Relaxed structures: Pm-3m LiTl(111) on R-3m Bi2Te2S(0001)

3 cells of LiTl(111) on 4 of Bi2Te2S(0001), with [11-2] along [1-210]; the film is strained by +1.4% and +1.4% in the plane and −0.3% along its normal. The learned potential PET-MAD placed the film on the substrate, for up to three pairs of terminations. DFT then relaxed up to 6 Å on each side of the interface, with the rest of the substrate held and the rest of the film rigid, and the same atoms of each slab alone.

The interface (24 Bi, 18 Li, 12 S, 24 Te and 18 Tl atoms), relaxed in r2SCAN+rVV10:
96
Lattice="8.5184 0 0 -4.2592 7.3771 0 0 0 53.76" pbc="T T F"
Te 0.006 0.003 6.801
Te 4.265 0.003 6.801
Te -2.124 3.692 6.801
Te 2.136 3.692 6.801
Bi 2.135 1.235 8.573
Bi 6.394 1.235 8.573
Bi 0.005 4.924 8.573
Bi 4.264 4.924 8.573
S 0.005 2.462 10.316
S 4.264 2.462 10.316
S -2.125 6.15 10.316
S 2.134 6.15 10.316
Bi 0 0 12.04
Bi 4.259 0 12.04
Bi -2.13 3.689 12.04
Bi 2.13 3.689 12.04
Te 2.13 1.23 13.817
Te 6.389 1.23 13.817
Te 0 4.918 13.817
Te 4.259 4.918 13.817
Te 0 2.459 16.996
Te 4.259 2.459 16.996
Te -2.13 6.148 16.996
Te 2.13 6.148 16.996
Bi 0 0 18.773
Bi 4.259 0 18.773
Bi -2.13 3.689 18.773
Bi 2.13 3.689 18.773
S 2.13 1.23 20.503
S 6.389 1.23 20.503
S 0 4.918 20.503
S 4.259 4.918 20.503
Bi 0 2.459 22.233
Bi 4.259 2.459 22.233
Bi -2.13 6.148 22.233
Bi 2.13 6.148 22.233
Te 0 0 24.011
Te 4.259 0 24.011
Te -2.13 3.689 24.011
Te 2.13 3.689 24.011
Te 2.13 1.23 27.19
Te 6.389 1.23 27.19
Te 0 4.918 27.19
Te 4.259 4.918 27.19
Bi 0 2.459 28.967
Bi 4.259 2.459 28.967
Bi -2.13 6.148 28.967
Bi 2.13 6.148 28.967
S 4.247 0.005 30.703
S 2.174 3.698 30.753
S 6.342 3.735 30.78
S 4.242 7.327 30.771
Bi 4.25 4.914 32.319
Bi 2.137 1.216 32.382
Bi 6.34 1.222 32.416
Bi 0.002 4.969 32.408
Te -0.018 2.474 34.062
Te 4.223 2.439 34.294
Te -2.12 6.146 34.276
Te 2.124 6.174 34.335
Li 4.262 4.893 36.035
Li 0.015 7.329 36.019
Li 0.026 2.37 36.671
Tl 5.737 2.395 37.445
Tl 1.422 4.791 37.374
Tl -2.842 7.328 37.462
Li 2.869 2.382 38.131
Li -1.386 4.853 38.122
Li 2.853 7.302 38.102
Tl 4.258 4.811 39.072
Tl 0.018 7.267 39.068
Tl 0.025 2.369 39.405
Li 5.605 2.323 40.32
Li 1.472 4.904 40.29
Li -2.777 7.189 40.333
Tl 2.824 2.372 41.025
Tl -1.39 4.785 41.011
Tl 2.898 7.317 41.015
Li 0.016 2.354 42.224
Li 4.275 4.813 42.224
Li 0.016 7.272 42.224
Tl 5.694 2.35 43.258
Tl 1.435 4.809 43.258
Tl -2.824 7.268 43.258
Li 2.854 2.349 44.073
Li -1.405 4.808 44.073
Li 2.854 7.267 44.073
Tl 0.024 2.344 45.323
Tl 4.283 4.803 45.323
Tl 0.024 7.262 45.323
Li 5.706 2.343 46.089
Li 1.447 4.802 46.089
Li -2.812 7.261 46.089
Tl 2.865 2.344 47.003
Tl -1.394 4.803 47.003
Tl 2.865 7.262 47.003

The strained slab of Pm-3m LiTl(111) alone (18 Li and 18 Tl atoms), relaxed in r2SCAN+rVV10:
36
Lattice="8.5184 0 0 -4.2592 7.3771 0 0 0 24" pbc="T T F"
Li 0.064 2.429 6.712
Li 4.324 4.888 6.714
Li 0.064 7.347 6.714
Tl 5.75 2.435 7.633
Tl 1.489 4.892 7.628
Tl -2.771 7.354 7.632
Li 2.906 2.422 8.415
Li -1.356 4.883 8.415
Li 2.902 7.338 8.416
Tl 0.043 2.378 9.55
Tl 4.303 4.837 9.55
Tl 0.043 7.297 9.55
Li 5.718 2.374 10.549
Li 1.466 4.842 10.546
Li -2.791 7.29 10.549
Tl 2.88 2.378 11.328
Tl -1.372 4.831 11.328
Tl 2.888 7.297 11.33
Li 0.038 2.359 12.51
Li 4.297 4.818 12.51
Li 0.038 7.277 12.51
Tl 5.716 2.355 13.544
Tl 1.457 4.814 13.544
Tl -2.802 7.273 13.544
Li 2.876 2.355 14.359
Li -1.383 4.814 14.359
Li 2.876 7.273 14.359
Tl 0.046 2.349 15.609
Tl 4.305 4.808 15.609
Tl 0.046 7.267 15.609
Li 5.728 2.349 16.375
Li 1.469 4.808 16.375
Li -2.791 7.267 16.375
Tl 2.887 2.349 17.289
Tl -1.372 4.808 17.289
Tl 2.887 7.267 17.289

The interface (24 Bi, 18 Li, 12 S, 24 Te and 18 Tl atoms), relaxed in r2SCAN+rVV10:
96
Lattice="8.5184 0 0 -4.2592 7.3771 0 0 0 53.76" pbc="T T F"
Te 0.006 0.003 6.653
Te 4.265 0.003 6.653
Te -2.124 3.692 6.653
Te 2.136 3.692 6.653
Bi 2.135 1.235 8.425
Bi 6.394 1.235 8.425
Bi 0.005 4.924 8.425
Bi 4.264 4.924 8.425
S 0.005 2.462 10.167
S 4.264 2.462 10.167
S -2.125 6.15 10.167
S 2.134 6.15 10.167
Bi 0 0 11.891
Bi 4.259 0 11.891
Bi -2.13 3.689 11.891
Bi 2.13 3.689 11.891
Te 2.13 1.23 13.668
Te 6.389 1.23 13.668
Te 0 4.918 13.668
Te 4.259 4.918 13.668
Te 0 2.459 16.848
Te 4.259 2.459 16.848
Te -2.13 6.148 16.848
Te 2.13 6.148 16.848
Bi 0 0 18.625
Bi 4.259 0 18.625
Bi -2.13 3.689 18.625
Bi 2.13 3.689 18.625
S 2.13 1.23 20.355
S 6.389 1.23 20.355
S 0 4.918 20.355
S 4.259 4.918 20.355
Bi 0 2.459 22.085
Bi 4.259 2.459 22.085
Bi -2.13 6.148 22.085
Bi 2.13 6.148 22.085
Te 0 0 23.862
Te 4.259 0 23.862
Te -2.13 3.689 23.862
Te 2.13 3.689 23.862
Te 2.13 1.23 27.042
Te 6.389 1.23 27.042
Te 0 4.918 27.042
Te 4.259 4.918 27.042
Bi 0 2.459 28.819
Bi 4.259 2.459 28.819
Bi -2.13 6.148 28.819
Bi 2.13 6.148 28.819
S 0.015 7.374 30.537
S 8.468 0.006 30.57
S -2.111 3.74 30.582
S 2.146 3.654 30.575
Bi 2.11 1.236 32.236
Bi 6.388 1.256 32.217
Bi 0.007 4.926 32.231
Bi 4.256 4.921 32.301
Te -0.012 2.467 34.043
Te 4.192 2.452 34.068
Te -2.098 6.113 34.064
Te 2.148 6.229 34.069
Tl 1.056 0.632 36.743
Tl 1.125 4.371 36.664
Tl 6.382 2.608 36.763
Li 3.409 2.455 36.926
Li -1.644 5.499 36.888
Li 2.528 6.984 36.932
Tl 4.255 4.917 38.238
Tl 4.239 0.019 38.282
Tl 0.022 2.487 38.98
Li 5.574 2.395 39.548
Li 1.46 5.033 39.507
Li -2.819 7.285 39.551
Tl -1.47 4.913 40.136
Tl 2.853 2.441 40.196
Tl 2.827 7.345 40.204
Li 4.221 4.841 41.343
Li -0.051 7.294 41.343
Li -0.075 2.327 41.648
Tl 5.612 2.338 42.452
Tl 1.353 4.797 42.452
Tl -2.906 7.256 42.452
Li 2.772 2.341 43.369
Li -1.487 4.8 43.369
Li 2.772 7.259 43.369
Tl -0.063 2.337 44.399
Tl 4.196 4.796 44.399
Tl -0.063 7.255 44.399
Li 5.618 2.336 45.429
Li 1.359 4.795 45.429
Li -2.9 7.254 45.429
Tl 2.776 2.334 46.31
Tl -1.483 4.793 46.31
Tl 2.776 7.253 46.31
Li -0.069 2.337 47.195
Li 4.191 4.796 47.195
Li -0.069 7.255 47.195

The strained slab of Pm-3m LiTl(111) alone (18 Li and 18 Tl atoms), relaxed in r2SCAN+rVV10:
36
Lattice="8.5184 0 0 -4.2592 7.3771 0 0 0 24" pbc="T T F"
Tl 1.482 0.143 6.798
Tl 5.762 2.597 6.801
Tl 1.489 5.047 6.792
Li 7.158 0.119 7.482
Li 2.91 2.58 7.465
Li -1.357 5.047 7.471
Tl 4.304 0.092 8.367
Tl 0.047 2.552 8.386
Tl 4.305 5.009 8.373
Li 1.423 0.008 9.668
Li 5.671 2.468 9.67
Li 1.421 4.944 9.666
Tl 7.11 0.03 10.326
Tl 2.84 2.488 10.314
Tl -1.412 4.94 10.318
Li -0.01 2.457 11.468
Li 4.25 4.913 11.462
Li -0.011 7.376 11.459
Tl 1.418 0.009 12.543
Tl 5.677 2.468 12.543
Tl 1.418 4.927 12.543
Li 7.096 0.012 13.461
Li 2.837 2.471 13.461
Li -1.422 4.93 13.461
Tl 4.261 0.009 14.491
Tl 0.002 2.467 14.491
Tl 4.261 4.927 14.491
Li 1.424 0.007 15.521
Li 5.683 2.466 15.521
Li 1.424 4.925 15.521
Tl 7.1 0.006 16.402
Tl 2.841 2.465 16.402
Tl -1.418 4.924 16.402
Li 4.255 0.008 17.287
Li -0.004 2.467 17.287
Li 4.255 4.926 17.287
